Relaxed surfaces of PtSi (Pnma)

Miller indices refer to the conventional cell with roughly a = 5.6 Å, b = 3.6 Å, c = 5.9 Å. A slab's termination, or an adsorbate's site, needn't be the most stable one. Unless it was free, the lattice is the bulk crystal's, which may come from another functional.

A (011) slab (12 Pt and 12 Si atoms), relaxed in RPBE with the first 12 atoms held:
24
Lattice="5.6845 0 0 0 7.0413 0 0 0 22.5406" pbc="T T F"
Si 3.851 0.784 5.959
Si 4.676 4.304 5.959
Pt 5.684 2.209 6.879
Pt 2.843 5.73 6.879
Pt 2.888 2.84 7.063
Pt 5.638 6.36 7.063
Si 1.807 0.767 7.839
Si 1.036 4.287 7.839
Si 4.671 2.621 8.981
Si 3.855 6.142 8.981
Pt 5.644 0.526 9.846
Pt 2.882 4.047 9.846
Pt 2.81 1.097 10.077
Pt 0.033 4.617 10.077
Si 1.091 2.568 10.972
Si 1.752 6.088 10.972
Si 4.666 0.861 12.181
Si 3.861 4.382 12.181
Pt 2.803 2.297 12.923
Pt 0.04 5.818 12.923
Pt 0.016 2.943 13.071
Pt 2.827 6.464 13.071
Si 1.015 0.849 14.028
Si 1.827 4.37 14.028

A (011) slab with H added as an adsorbate (1 H, 24 Pt and 24 Si atoms), relaxed in RPBE with the first 24 atoms held:
49
Lattice="5.6845 7.0413 0 -5.6845 7.0413 0 0 0 22.5406" pbc="T T F"
Si -1.009 4.304 5.959
Si -1.833 7.825 5.959
Si 3.851 7.825 5.959
Si -1.009 11.345 5.959
Pt -0.001 2.209 6.879
Pt -2.842 5.73 6.879
Pt 2.843 5.73 6.879
Pt -0.001 9.251 6.879
Pt -0.046 6.36 7.063
Pt -2.796 9.881 7.063
Pt 2.888 9.881 7.063
Pt -0.046 13.402 7.063
Si 1.036 4.287 7.839
Si -3.878 7.808 7.839
Si 1.807 7.808 7.839
Si 1.036 11.328 7.839
Si -1.013 2.621 8.981
Si -1.829 6.142 8.981
Si 3.855 6.142 8.981
Si -1.013 9.662 8.981
Pt -0.04 0.526 9.846
Pt -2.802 4.047 9.846
Pt 2.882 4.047 9.846
Pt -0.04 7.567 9.846
Pt 0.032 4.622 10.071
Pt -2.857 8.139 10.093
Pt 2.803 8.14 10.075
Pt 0.027 11.657 10.075
Si 1.093 2.571 10.944
Si -3.933 6.081 10.967
Si 1.745 6.092 10.976
Si 1.082 9.606 10.978
Si -1.86 4.372 12.171
Si -1.063 7.907 12.177
Si 4.631 7.896 12.188
Si -1.86 11.422 12.185
Pt -0.005 5.822 12.905
Pt 2.775 9.327 12.937
Pt 0.02 12.854 12.907
Pt -0.002 2.953 13.03
Pt -2.916 9.344 12.984
Pt -2.881 6.445 13.094
Pt 2.794 6.468 13.089
Pt -0.022 9.979 13.072
Si 1.793 4.379 14.008
Si -4.695 7.876 13.967
Si 0.975 7.886 14.043
Si 1.802 11.404 14.014
H 0.644 0.853 15.423

A (011) slab with CO added as an adsorbate (1 C, 1 O, 24 Pt and 24 Si atoms), relaxed in RPBE with the first 24 atoms held:
50
Lattice="5.6845 7.0413 0 -5.6845 7.0413 0 0 0 22.5406" pbc="T T F"
Si -1.009 4.304 5.959
Si -1.833 7.825 5.959
Si 3.851 7.825 5.959
Si -1.009 11.345 5.959
Pt -0.001 2.209 6.879
Pt -2.842 5.73 6.879
Pt 2.843 5.73 6.879
Pt -0.001 9.251 6.879
Pt -0.046 6.36 7.063
Pt -2.796 9.881 7.063
Pt 2.888 9.881 7.063
Pt -0.046 13.402 7.063
Si 1.036 4.287 7.839
Si -3.878 7.808 7.839
Si 1.807 7.808 7.839
Si 1.036 11.328 7.839
Si -1.013 2.621 8.981
Si -1.829 6.142 8.981
Si 3.855 6.142 8.981
Si -1.013 9.662 8.981
Pt -0.04 0.526 9.846
Pt -2.802 4.047 9.846
Pt 2.882 4.047 9.846
Pt -0.04 7.567 9.846
Pt 0.022 4.621 10.09
Pt -2.867 8.138 10.095
Pt 2.811 8.147 10.058
Pt 0.042 11.665 10.063
Si 1.071 2.555 10.954
Si -3.929 6.087 10.987
Si 1.758 6.098 10.952
Si 1.095 9.612 10.972
Si -1.807 4.37 12.169
Si -0.974 7.897 12.192
Si 4.701 7.869 12.185
Si -1.76 11.41 12.169
Pt -2.852 9.324 12.913
Pt 2.842 9.317 12.905
Pt 0.079 12.838 12.933
Pt 0.047 5.814 12.963
Pt 0.011 2.902 13.08
Pt -2.816 6.446 13.076
Pt 2.848 6.453 13.069
Pt 0.056 9.978 13.085
Si 1.83 4.34 13.852
Si -4.635 7.869 14.024
Si 1.052 7.887 14.034
Si 1.877 11.385 14.069
C 2.168 4.272 15.669
O 2.375 4.238 16.808

A (011) slab with CO added as an adsorbate (1 C, 1 O, 24 Pt and 24 Si atoms), relaxed in RPBE with the first 24 atoms held:
50
Lattice="5.6845 7.0413 0 -5.6845 7.0413 0 0 0 22.5406" pbc="T T F"
Si -1.009 4.304 5.959
Si -1.833 7.825 5.959
Si 3.851 7.825 5.959
Si -1.009 11.345 5.959
Pt -0.001 2.209 6.879
Pt -2.842 5.73 6.879
Pt 2.843 5.73 6.879
Pt -0.001 9.251 6.879
Pt -0.046 6.36 7.063
Pt -2.796 9.881 7.063
Pt 2.888 9.881 7.063
Pt -0.046 13.402 7.063
Si 1.036 4.287 7.839
Si -3.878 7.808 7.839
Si 1.807 7.808 7.839
Si 1.036 11.328 7.839
Si -1.013 2.621 8.981
Si -1.829 6.142 8.981
Si 3.855 6.142 8.981
Si -1.013 9.662 8.981
Pt -0.04 0.526 9.846
Pt -2.802 4.047 9.846
Pt 2.882 4.047 9.846
Pt -0.04 7.567 9.846
Pt 0.033 4.635 10.085
Pt -2.871 8.107 10.054
Pt 2.81 8.137 10.068
Pt 0.038 11.682 10.062
Si 1.029 2.541 10.892
Si -3.959 6.101 11.046
Si 1.754 6.103 11.01
Si 1.095 9.617 10.955
Si -1.856 4.458 12.197
Si -0.98 7.882 12.156
Si -1.776 11.49 12.172
Si 4.702 7.895 12.277
Pt -2.826 9.393 12.636
Pt 2.817 9.356 12.898
Pt -0.02 2.973 12.985
Pt 0.052 5.854 12.98
Pt 0.011 12.851 12.957
Pt 2.828 6.442 13.146
Pt 0.043 9.977 13.058
Pt -2.907 6.527 13.161
Si 1.816 4.203 14.029
Si 1.031 7.915 14.021
Si 1.81 11.458 13.999
Si -4.286 8.413 14.284
C 1.887 2.881 15.643
O 2.079 2.976 16.809

A (011) slab (24 Pt and 24 Si atoms), relaxed in RPBE with the first 24 atoms held:
48
Lattice="5.6845 7.0413 0 -5.6845 7.0413 0 0 0 22.5406" pbc="T T F"
Si -1.009 4.304 5.959
Si -1.833 7.825 5.959
Si 3.851 7.825 5.959
Si -1.009 11.345 5.959
Pt -0.001 2.209 6.879
Pt -2.842 5.73 6.879
Pt 2.843 5.73 6.879
Pt -0.001 9.251 6.879
Pt -0.046 6.36 7.063
Pt -2.796 9.881 7.063
Pt 2.888 9.881 7.063
Pt -0.046 13.402 7.063
Si 1.036 4.287 7.839
Si -3.878 7.808 7.839
Si 1.807 7.808 7.839
Si 1.036 11.328 7.839
Si -1.013 2.621 8.981
Si -1.829 6.142 8.981
Si 3.855 6.142 8.981
Si -1.013 9.662 8.981
Pt -0.04 0.526 9.846
Pt -2.802 4.047 9.846
Pt 2.882 4.047 9.846
Pt -0.04 7.567 9.846
Pt 0.032 4.617 10.078
Pt -2.873 8.138 10.079
Pt 2.811 8.138 10.078
Pt 0.031 11.659 10.078
Si 1.094 2.567 10.975
Si -3.935 6.088 10.975
Si 1.749 6.088 10.975
Si 1.093 9.609 10.975
Si -1.823 4.38 12.183
Si -1.019 7.901 12.184
Si 4.666 7.901 12.183
Si -1.824 11.422 12.183
Pt 0.041 5.816 12.924
Pt -2.883 9.336 12.926
Pt 2.802 9.336 12.925
Pt 0.04 12.857 12.925
Pt 0.014 2.942 13.071
Pt -2.856 6.463 13.071
Pt 2.828 6.463 13.072
Pt 0.014 9.984 13.071
Si 1.825 4.368 14.03
Si -4.668 7.888 14.032
Si 1.017 7.889 14.032
Si 1.826 11.409 14.03
